Relaxed structures from a DFT study of interstitial H near the interface of Si3N4 on Si(001)

They can include metastable forms and reference structures, such as a clean host or a free molecule. Learned potentials proposed many of the starting structures, and made any amorphous part.

A periodic cell (H19N72Si163, charge +1), relaxed in r2SCAN:
254
Lattice="11.5491 0 0 0 11.5491 0 0.5542 0.4135 28.1478" pbc="T T T"
N 6.851 3.534 0.021
N 11.392 5.033 0.073
Si 6.569 8.953 0.059
N 6.56 10.641 0.124
H 0.112 5.989 0.274
N 4.033 3.94 0.462
N 4.159 0.222 0.574
Si 9.719 0.458 0.803
Si 9.922 4.56 0.979
Si 9.721 8.465 0.978
Si 2.473 3.468 1.147
Si 5.637 3.802 1.216
Si 2.55 11.521 1.242
Si 2.812 7.73 1.325
Si 5.649 11.419 1.418
Si 5.208 7.834 1.548
Si 9.968 2.371 2.219
Si 2.122 5.67 2.343
Si 9.768 6.39 2.377
Si 5.883 5.81 2.511
Si 9.632 10.206 2.484
Si 5.991 1.922 2.579
Si 2.162 9.64 2.577
Si 2.264 1.809 2.703
Si 5.716 9.68 2.932
Si 8.035 2.165 3.725
Si 0.182 6.058 3.702
Si 0.199 2.151 3.79
Si 7.872 6.051 3.772
Si 0.098 9.886 3.768
Si 3.963 5.773 3.887
Si 7.825 9.851 3.954
Si 4.143 1.933 4.055
Si 3.839 9.736 4.221
Si 0.18 4.111 5.111
Si 7.928 4.081 5.117
Si 0.164 7.928 5.142
Si 0.162 0.226 5.195
Si 7.891 0.273 5.225
Si 7.851 7.888 5.241
Si 4.043 3.929 5.301
Si 3.946 7.701 5.318
Si 4.002 0.124 5.492
Si 9.825 4.061 6.517
Si 9.806 0.181 6.6
Si 2.06 4.033 6.563
Si 6.017 4.033 6.559
Si 2.018 7.848 6.612
Si 5.928 7.839 6.597
Si 9.807 7.861 6.552
Si 2.01 0.204 6.688
Si 6.01 0.188 6.683
Si 9.808 2.152 7.915
Si 9.809 5.951 7.935
Si 9.802 9.77 7.949
Si 5.974 2.148 7.978
Si 2.035 2.155 7.984
Si 2.05 5.934 7.958
Si 5.965 5.933 7.957
Si 2.064 9.768 7.972
Si 5.968 9.757 7.97
Si 4.004 2.155 9.291
Si 7.906 2.151 9.315
Si 11.683 2.152 9.347
Si 7.884 5.949 9.31
Si 11.707 5.934 9.336
Si 4.005 5.958 9.282
Si 7.88 9.74 9.336
Si 11.713 9.746 9.348
Si 4.016 9.775 9.301
Si 4.013 0.185 10.59
Si 7.887 0.183 10.599
Si 11.713 0.176 10.621
Si 3.995 4.071 10.675
Si 7.878 4.067 10.711
Si 11.711 4.062 10.739
Si 4.011 7.848 10.694
Si 7.869 7.82 10.736
Si 11.722 7.819 10.743
Si 5.945 0.222 11.917
Si 2.101 0.203 11.951
Si 5.911 4.086 12.036
Si 9.796 11.669 11.96
Si 2.108 4.08 12.091
Si 9.794 4.071 12.088
Si 2.115 7.833 12.115
Si 5.914 7.831 12.094
Si 9.792 7.786 12.105
Si 2.143 2.102 13.344
Si 5.881 2.127 13.304
Si 9.805 2.056 13.257
Si 2.069 9.855 13.325
Si 5.972 9.87 13.274
Si 9.793 9.759 13.353
Si 2.137 5.933 13.593
Si 5.88 5.914 13.551
Si 9.799 5.919 13.588
Si 7.853 2.017 14.518
Si 11.726 2.014 14.583
Si 4.041 10.02 14.567
Si 7.858 9.743 14.674
Si 11.706 9.774 14.712
Si 4.024 2.188 14.78
Si 7.807 5.849 14.913
Si 11.761 5.924 14.979
Si 4.024 5.931 15.102
Si 7.844 11.724 15.923
Si 4.117 8.222 15.973
Si 11.642 11.72 16.018
Si 4.01 0.279 16.12
Si 7.877 3.742 16.061
Si 11.717 3.787 16.079
Si 7.77 7.869 16.14
Si 11.837 7.972 16.245
Si 3.998 3.81 16.548
H 9.614 9.786 17.142
Si 9.682 0.674 17.279
Si 9.803 3.144 17.268
Si 9.738 8.295 17.304
Si 2.352 8.676 17.395
Si 6.02 11.708 17.385
Si 1.993 11.783 17.394
Si 5.911 8.545 17.453
Si 6.176 3.222 17.616
Si 1.811 3.301 17.705
N 6.074 10.143 18.185
N 2.116 10.243 18.264
N 1.635 1.642 18.48
N 6.257 1.565 18.461
N 2.769 7.435 18.568
N 5.669 7.393 18.742
H 6.404 6.694 18.807
N 9.824 3.989 18.866
N 6.688 4.349 18.918
N 1.335 4.534 18.917
H 11.582 7.159 18.938
H 6.83 10.106 18.882
Si 4.195 6.86 19.396
N 11.135 9.887 19.439
Si 9.93 11.152 19.393
N 4.046 5.117 19.465
Si 1.354 7.337 19.564
Si 9.824 8.709 19.607
Si 8.257 4.065 19.66
Si 11.338 4.243 19.751
Si 1.244 10.151 19.787
Si 0.786 1.364 20.04
N 8.753 10.074 20.12
N 10.676 0.864 20.225
Si 6.415 1.692 20.208
Si 5.45 4.343 20.152
Si 2.458 4.93 20.195
H 10.056 1.649 20.389
N 7.819 2.629 20.607
N 1.624 8.737 20.566
N 5.119 2.751 20.739
N 0.514 2.923 20.652
N 1.778 6.332 20.846
H 4.033 10.283 20.847
N 1.601 11.535 20.807
N 9.311 7.758 20.986
H 6.178 8.721 20.967
N 8.413 5.045 21.08
N 4.173 7.225 21.179
H 3.781 3.591 21.324
N 10.968 5.062 21.266
N 5.995 0.56 21.491
Si 2.588 7.757 21.542
N 5.816 5.146 21.64
H 6.627 5.756 21.629
Si 8.372 9.217 21.602
N 3.101 4.264 21.735
Si 9.614 6.153 21.683
N 6.642 9.214 21.729
N 4.004 10.384 21.864
Si 11.246 3.476 22.034
Si 8.313 3.585 21.99
Si 4.926 1.767 22.189
Si 4.385 5.833 22.209
Si 2.662 11.447 22.224
Si 5.716 10.558 22.291
N 3.195 1.558 22.369
N 9.787 2.765 22.379
H 11.606 8.758 22.498
H 11.036 11.57 22.799
Si 2.458 3.021 22.9
N 11.321 7.956 23.05
N 2.431 8.072 23.131
N 0.796 3.017 23.229
N 8.983 9.533 23.232
N 9.301 6.41 23.416
N 7.992 3.807 23.698
N 8.23 0.932 23.848
N 5.464 2.022 23.828
Si 9.831 8.077 23.837
N 2.112 10.825 23.804
N 10.906 11.523 23.81
Si 9.1 2.407 23.904
N 4.24 5.942 23.901
Si 1.117 7.415 23.935
N 1.39 5.762 24.039
N 6.062 10.812 23.997
Si 9.244 11.074 24.181
H 4.451 7.916 24.257
Si 2.679 9.237 24.34
N 3.112 3.525 24.357
Si 6.607 0.862 24.456
H 0.628 5.237 24.462
Si 8.398 5.324 24.479
Si 2.842 5.197 24.741
N 4.315 8.818 24.699
Si 0.813 11.528 24.774
Si 11.954 2.72 24.86
N 7.051 6.304 24.877
Si 5.513 5.635 25.026
N 10.257 2.502 25.087
Si 4.487 2.785 25.08
N 1.413 8.408 25.335
Si 5.574 9.763 25.296
N 1.306 1.481 25.523
N 10.105 8.392 25.557
N 5.241 4.138 25.788
N 11.942 4.084 25.886
N 8.821 10.835 25.855
N 9.11 4.886 26.011
N 11.911 10.7 26.145
N 6.586 1.002 26.19
N 3.932 1.725 26.312
Si 10.3 3.729 26.258
N 6.989 8.841 26.275
Si 11.672 9.024 26.273
Si 6.774 7.082 26.443
Si 8.826 9.223 26.359
N 2.815 5.337 26.47
N 4.751 10.579 26.515
N 5.197 6.518 26.558
Si 2.312 1.714 26.945
Si 5.044 0.627 27.008
H 4.057 10.03 27.007
Si 8.014 11.936 27.039
Si 1.412 4.575 27.15
Si 4.442 5.066 27.073
H 10.271 3.257 27.638
Si 8.58 5.085 27.687
N 7.792 6.587 27.686
Si 12.005 11.072 27.828
N 9.047 1.333 27.896
N 2.058 3.185 27.925
H 2.99 8.329 28.04
N 11.607 9.243 28.032
N 2.044 11.882 27.992
H 7.747 2.981 28.119
H 8.382 7.315 28.079
N 8.847 9.001 28.066

A periodic cell (H19N72Si163, charge +1), relaxed in r2SCAN:
254
Lattice="11.5491 0 0 0 11.5491 0 0.5542 0.4135 28.1478" pbc="T T T"
N 6.853 3.536 0.015
N 11.393 5.032 0.075
Si 6.563 8.955 0.051
N 6.552 10.643 0.115
H 0.108 5.991 0.268
N 4.032 3.943 0.458
N 4.154 0.224 0.567
Si 9.715 0.46 0.798
Si 9.92 4.56 0.974
Si 9.717 8.469 0.969
Si 2.474 3.468 1.142
Si 5.637 3.805 1.208
Si 2.544 11.523 1.235
Si 2.808 7.732 1.318
Si 5.643 11.421 1.411
Si 5.204 7.837 1.541
Si 9.965 2.373 2.213
Si 2.119 5.671 2.336
Si 9.764 6.392 2.369
Si 5.881 5.812 2.503
Si 9.627 10.208 2.477
Si 5.988 1.924 2.572
Si 2.158 9.642 2.571
Si 2.262 1.811 2.699
Si 5.713 9.682 2.924
Si 8.032 2.168 3.718
Si 0.179 6.061 3.694
Si 0.196 2.154 3.784
Si 7.868 6.055 3.765
Si 0.094 9.889 3.761
Si 3.96 5.777 3.879
Si 7.82 9.854 3.947
Si 4.141 1.936 4.049
Si 3.835 9.739 4.213
Si 0.176 4.115 5.103
Si 7.923 4.085 5.109
Si 0.16 7.932 5.134
Si 0.159 0.229 5.188
Si 7.887 0.276 5.219
Si 7.847 7.892 5.234
Si 4.04 3.933 5.294
Si 3.943 7.704 5.31
Si 3.999 0.127 5.486
Si 9.822 4.065 6.508
Si 9.803 7.865 6.545
Si 9.803 0.185 6.593
Si 2.056 4.037 6.555
Si 6.013 4.038 6.552
Si 5.924 7.844 6.591
Si 2.014 7.852 6.604
Si 2.006 0.208 6.68
Si 6.006 0.192 6.677
Si 9.804 2.157 7.907
Si 2.047 5.938 7.949
Si 9.806 5.955 7.927
Si 9.799 9.774 7.942
Si 2.031 2.159 7.976
Si 5.97 2.153 7.971
Si 5.961 5.938 7.95
Si 2.06 9.772 7.965
Si 5.964 9.761 7.965
Si 4 2.161 9.284
Si 7.902 2.156 9.306
Si 11.678 2.157 9.338
Si 11.704 5.939 9.326
Si 4.001 5.963 9.274
Si 7.881 5.955 9.302
Si 7.877 9.745 9.329
Si 4.011 9.78 9.295
Si 11.709 9.751 9.34
Si 4.008 0.191 10.583
Si 7.884 0.189 10.59
Si 11.708 0.181 10.613
Si 3.99 4.077 10.668
Si 7.874 4.073 10.703
Si 11.707 4.068 10.729
Si 7.866 7.825 10.729
Si 11.719 7.823 10.734
Si 4.006 7.852 10.687
Si 2.094 0.21 11.944
Si 5.942 0.227 11.907
Si 5.907 4.092 12.027
Si 9.791 11.676 11.952
Si 2.102 4.087 12.083
Si 9.79 4.079 12.078
Si 2.11 7.837 12.109
Si 5.91 7.835 12.085
Si 9.79 7.791 12.097
Si 9.803 2.064 13.248
Si 2.134 2.11 13.338
Si 5.876 2.133 13.294
Si 9.791 9.765 13.344
Si 2.065 9.861 13.317
Si 5.97 9.875 13.263
Si 5.875 5.919 13.543
Si 2.129 5.936 13.587
Si 9.796 5.925 13.58
Si 7.85 2.023 14.504
Si 11.718 2.03 14.582
Si 4.04 10.023 14.555
Si 7.856 9.74 14.662
Si 11.703 9.787 14.706
Si 4.018 2.195 14.768
Si 7.803 5.857 14.903
Si 11.754 5.934 14.977
Si 4.018 5.937 15.093
Si 7.852 11.725 15.901
Si 7.876 3.747 16.047
Si 4.107 8.225 15.962
Si 11.642 11.735 16.014
Si 4.006 0.284 16.104
Si 11.703 3.798 16.086
Si 7.761 7.871 16.138
Si 11.829 7.986 16.236
Si 3.983 3.815 16.538
H 9.6 9.796 17.135
Si 9.678 0.677 17.272
Si 9.786 3.147 17.275
Si 9.731 8.305 17.297
Si 6.026 11.696 17.35
Si 5.895 8.539 17.447
Si 2.345 8.687 17.383
Si 1.996 11.795 17.39
Si 6.172 3.232 17.593
Si 1.799 3.324 17.712
N 6.074 10.143 18.164
N 2.112 10.256 18.255
N 6.265 1.547 18.442
N 1.659 1.654 18.489
N 2.758 7.443 18.545
N 5.64 7.406 18.744
N 9.787 3.982 18.879
N 6.654 4.353 18.906
N 1.323 4.538 18.928
H 6.419 6.776 18.903
H 11.572 7.202 18.913
H 6.833 10.104 18.857
N 4.001 5.108 19.41
Si 4.166 6.852 19.393
N 11.134 9.89 19.439
Si 9.93 11.154 19.385
Si 1.347 7.353 19.544
Si 9.821 8.713 19.602
Si 8.217 4.092 19.664
Si 11.322 4.251 19.749
Si 1.247 10.154 19.784
Si 0.782 1.372 20.039
H 4.176 2.34 20.119
Si 5.381 4.364 20.11
N 8.748 10.084 20.113
N 10.672 0.87 20.212
Si 6.441 1.639 20.174
Si 2.446 4.911 20.251
H 10.061 1.658 20.39
N 5.013 2.683 20.598
N 7.723 2.671 20.636
N 0.501 2.929 20.645
N 1.649 8.747 20.554
N 1.737 6.345 20.819
N 1.596 11.543 20.801
H 4.013 10.249 20.858
N 9.297 7.765 20.978
H 6.15 8.703 20.991
N 8.38 5.066 21.084
N 4.161 7.149 21.179
N 10.944 5.067 21.261
N 5.973 0.581 21.49
Si 2.587 7.727 21.532
N 5.762 5.024 21.645
H 6.555 5.657 21.65
Si 8.364 9.223 21.594
Si 9.6 6.163 21.681
N 6.631 9.23 21.719
N 3.082 4.355 21.78
N 3.998 10.398 21.87
Si 11.24 3.484 22.032
Si 8.287 3.61 22.002
Si 4.893 1.755 22.225
Si 4.28 5.681 22.199
Si 2.648 11.457 22.223
N 3.184 1.574 22.331
N 9.765 2.772 22.348
Si 5.704 10.557 22.297
H 11.599 8.771 22.49
Si 2.495 3.108 22.825
H 11.033 11.561 22.792
N 11.312 7.969 23.041
N 2.421 8.078 23.116
N 0.815 3.029 23.201
N 8.972 9.541 23.224
N 9.292 6.419 23.413
N 7.991 3.814 23.704
N 8.226 0.941 23.84
N 5.459 2.042 23.822
Si 9.825 8.086 23.83
N 2.106 10.838 23.799
N 10.899 11.524 23.802
Si 9.105 2.413 23.888
N 4.226 5.931 23.897
Si 1.109 7.428 23.929
N 6.054 10.828 23.995
N 1.363 5.782 24.071
H 4.453 7.927 24.215
Si 9.238 11.078 24.174
Si 2.676 9.243 24.323
N 3.088 3.523 24.355
Si 6.609 0.873 24.457
H 0.603 5.271 24.515
Si 8.395 5.334 24.482
Si 2.827 5.2 24.737
N 4.316 8.823 24.674
Si 11.982 2.74 24.832
Si 0.804 11.539 24.771
N 7.041 6.304 24.876
Si 5.495 5.644 25.015
N 10.276 2.518 25.052
Si 4.463 2.803 25.081
N 1.41 8.43 25.323
Si 5.568 9.764 25.289
N 1.299 1.486 25.521
N 10.1 8.4 25.549
N 5.238 4.143 25.787
N 8.809 10.839 25.846
N 11.948 4.085 25.886
N 9.116 4.889 26.005
N 11.895 10.712 26.141
N 6.58 1.011 26.186
Si 10.306 3.725 26.241
N 3.925 1.727 26.305
N 6.984 8.844 26.268
Si 11.668 9.035 26.264
Si 6.767 7.082 26.438
Si 8.82 9.227 26.351
N 2.812 5.337 26.471
N 4.744 10.581 26.506
N 5.189 6.525 26.556
Si 2.304 1.717 26.938
Si 5.037 0.63 27
H 4.051 10.032 26.999
Si 8.009 11.939 27.034
Si 4.438 5.071 27.069
Si 1.413 4.577 27.15
H 10.262 3.249 27.619
Si 8.582 5.085 27.678
N 7.792 6.587 27.677
Si 11.998 11.077 27.824
N 9.043 1.332 27.89
N 2.057 3.184 27.925
H 2.986 8.332 28.033
N 11.604 9.247 28.025
N 2.038 11.884 27.987
H 7.748 2.982 28.114
H 8.378 7.315 28.073
N 8.842 9.006 28.058

A periodic cell (H19N72Si163, charge -1), relaxed in r2SCAN:
254
Lattice="11.5491 0 0 0 11.5491 0 0.5542 0.4135 28.1478" pbc="T T T"
N 6.849 3.524 0.005
N 11.392 5.002 0.041
Si 6.569 8.942 0.036
N 6.577 10.629 0.138
H 0.077 5.978 0.184
N 4.02 3.924 0.443
N 4.158 0.228 0.561
Si 9.725 0.453 0.788
Si 9.924 4.539 0.948
Si 9.724 8.46 0.965
Si 2.46 3.449 1.112
Si 5.625 3.794 1.187
Si 2.545 11.521 1.212
Si 2.81 7.722 1.317
Si 5.644 11.411 1.404
Si 5.207 7.833 1.536
Si 9.969 2.363 2.208
Si 2.116 5.658 2.326
Si 9.773 6.373 2.355
Si 5.876 5.802 2.491
Si 9.632 10.2 2.477
Si 5.986 1.919 2.562
Si 2.16 9.64 2.56
Si 2.257 1.805 2.686
Si 5.708 9.676 2.924
Si 8.03 2.162 3.713
Si 0.181 6.052 3.691
Si 0.198 2.147 3.783
Si 7.87 6.044 3.752
Si 0.098 9.882 3.761
Si 3.957 5.768 3.874
Si 7.82 9.847 3.943
Si 4.136 1.933 4.039
Si 3.831 9.734 4.212
Si 0.18 4.109 5.107
Si 7.924 4.079 5.108
Si 0.163 7.922 5.135
Si 0.16 0.223 5.19
Si 7.887 0.27 5.217
Si 7.847 7.881 5.228
Si 4.039 3.927 5.294
Si 3.94 7.698 5.309
Si 3.996 0.125 5.482
Si 9.822 4.061 6.512
Si 9.802 7.859 6.546
Si 9.802 0.181 6.595
Si 2.059 4.033 6.564
Si 6.013 4.033 6.555
Si 2.015 7.844 6.611
Si 5.924 7.837 6.591
Si 2.007 0.204 6.686
Si 6.004 0.189 6.676
Si 9.805 2.153 7.914
Si 9.807 5.951 7.935
Si 9.798 9.769 7.946
Si 5.97 2.149 7.977
Si 2.033 2.155 7.987
Si 2.051 5.933 7.965
Si 5.961 5.934 7.958
Si 2.06 9.768 7.971
Si 5.964 9.757 7.967
Si 4.003 2.158 9.297
Si 7.903 2.153 9.315
Si 11.679 2.154 9.35
Si 11.705 5.935 9.341
Si 4.006 5.962 9.296
Si 7.881 5.952 9.313
Si 7.877 9.743 9.335
Si 11.708 9.748 9.349
Si 4.012 9.778 9.303
Si 4.008 0.187 10.597
Si 7.885 0.186 10.602
Si 11.707 0.178 10.627
Si 3.997 4.072 10.691
Si 7.876 4.069 10.716
Si 11.709 4.063 10.747
Si 7.866 7.825 10.74
Si 11.72 7.824 10.749
Si 4.011 7.859 10.707
Si 5.943 0.223 11.923
Si 2.094 0.211 11.961
Si 9.79 11.676 11.971
Si 2.105 4.084 12.104
Si 5.917 4.083 12.055
Si 9.79 4.073 12.098
Si 2.111 7.844 12.128
Si 5.918 7.844 12.11
Si 9.789 7.793 12.113
Si 5.881 2.117 13.322
Si 9.799 2.06 13.277
Si 2.065 9.869 13.344
Si 5.985 9.885 13.298
Si 2.135 2.107 13.362
Si 9.793 9.766 13.365
Si 2.135 5.941 13.604
Si 5.875 5.923 13.561
Si 9.796 5.925 13.595
Si 7.85 2 14.548
Si 11.717 2.033 14.61
Si 4.045 10.028 14.58
Si 7.875 9.767 14.711
Si 11.697 9.805 14.734
Si 4.02 2.192 14.794
Si 7.803 5.859 14.921
Si 11.756 5.942 14.99
Si 4.021 5.926 15.118
Si 4.119 8.221 15.974
Si 7.913 11.735 16.002
Si 4.019 0.281 16.134
Si 7.832 3.746 16.056
Si 11.704 3.812 16.1
Si 11.642 11.751 16.058
Si 7.778 7.877 16.159
Si 11.836 7.994 16.253
Si 3.968 3.803 16.576
H 9.623 9.819 17.132
Si 9.759 3.238 17.276
Si 9.743 8.332 17.324
Si 9.741 0.755 17.408
Si 2.364 8.68 17.402
Si 6.04 11.697 17.396
Si 2.002 11.801 17.425
Si 5.904 8.523 17.471
Si 6.147 3.217 17.64
Si 1.776 3.304 17.749
N 6.073 10.125 18.189
N 2.137 10.242 18.253
N 6.277 1.551 18.456
N 1.635 1.651 18.471
N 2.769 7.414 18.535
N 5.647 7.351 18.726
N 9.691 4.22 18.773
H 6.37 6.639 18.787
N 6.592 4.341 18.936
N 1.31 4.543 18.935
H 11.591 7.17 18.908
H 6.803 10.09 18.911
N 3.995 5.068 19.419
Si 4.172 6.8 19.396
N 11.19 9.876 19.437
Si 1.363 7.316 19.548
Si 9.847 8.759 19.622
Si 10.063 11.204 19.557
Si 8.176 4.141 19.654
Si 11.218 4.37 19.69
Si 1.306 10.147 19.815
Si 0.998 1.489 20.214
Si 6.437 1.68 20.218
Si 5.326 4.252 20.188
N 8.81 10.133 20.164
Si 2.448 4.872 20.251
N 10.858 0.736 20.55
N 11.652 2.969 20.454
N 1.669 8.706 20.546
N 7.814 2.672 20.594
H 10.239 1.517 20.742
N 5.094 2.651 20.714
N 1.757 6.315 20.825
N 1.743 11.462 20.824
H 2.152 2.242 20.875
H 4.054 10.117 20.926
N 9.304 7.799 20.984
N 8.342 5.105 21.086
H 6.17 8.617 21.085
N 10.909 5.173 21.242
N 4.173 7.137 21.176
N 6.066 0.539 21.519
Si 2.599 7.699 21.534
H 6.497 5.746 21.572
Si 8.393 9.24 21.61
N 5.767 5.048 21.66
Si 9.563 6.197 21.673
N 6.677 9.199 21.75
N 3.09 4.334 21.785
Si 11.189 3.538 21.948
N 4.072 10.308 21.928
Si 8.26 3.637 21.987
Si 4.95 1.748 22.193
Si 4.278 5.662 22.197
Si 5.761 10.549 22.302
Si 2.738 11.389 22.252
N 9.741 2.848 22.393
N 3.302 1.441 22.547
H 11.615 8.793 22.512
Si 2.516 2.997 22.738
H 11.028 11.604 22.78
N 0.804 2.986 23.084
N 2.437 8.047 23.125
N 11.323 7.993 23.062
N 8.985 9.553 23.252
N 9.278 6.445 23.418
N 7.952 3.836 23.714
N 5.526 2.056 23.829
Si 9.83 8.095 23.835
N 2.124 10.774 23.826
N 10.919 11.519 23.797
N 8.245 0.947 23.869
Si 9.08 2.446 23.894
N 4.218 5.919 23.898
Si 1.114 7.408 23.924
N 1.356 5.762 24.033
N 6.084 10.815 24.019
H 4.478 7.91 24.236
Si 9.263 11.093 24.184
N 3.069 3.486 24.306
Si 2.692 9.202 24.337
H 0.584 5.24 24.429
Si 6.62 0.877 24.459
Si 8.387 5.343 24.47
Si 11.987 2.721 24.74
Si 2.817 5.153 24.688
N 4.329 8.791 24.719
Si 0.825 11.508 24.748
N 7.034 6.303 24.89
N 10.28 2.506 25.038
Si 4.462 2.781 25.024
Si 5.489 5.627 25.005
N 1.423 8.382 25.344
Si 5.575 9.761 25.292
N 1.292 1.474 25.483
N 10.109 8.384 25.565
N 5.22 4.125 25.771
N 11.968 4.062 25.825
N 8.833 10.835 25.866
N 9.13 4.886 25.998
N 11.909 10.69 26.131
N 6.593 0.998 26.204
Si 10.333 3.721 26.204
N 3.927 1.716 26.281
N 6.994 8.833 26.292
Si 11.681 9.013 26.257
N 2.806 5.312 26.438
Si 6.76 7.065 26.445
Si 8.834 9.219 26.355
N 4.767 10.568 26.531
N 5.186 6.503 26.569
Si 2.303 1.706 26.89
Si 5.04 0.633 26.985
Si 4.424 5.045 27.042
H 4.038 10.036 26.986
Si 8.017 11.931 27.038
Si 1.412 4.553 27.101
H 10.312 3.268 27.597
Si 8.583 5.069 27.66
N 7.788 6.569 27.688
Si 12.006 11.064 27.804
N 9.042 1.336 27.904
N 2.046 3.166 27.903
H 2.986 8.321 28.034
N 11.613 9.239 28.028
N 2.042 11.879 27.967
H 7.74 2.969 28.101
H 8.391 7.299 28.059
N 8.85 8.987 28.067
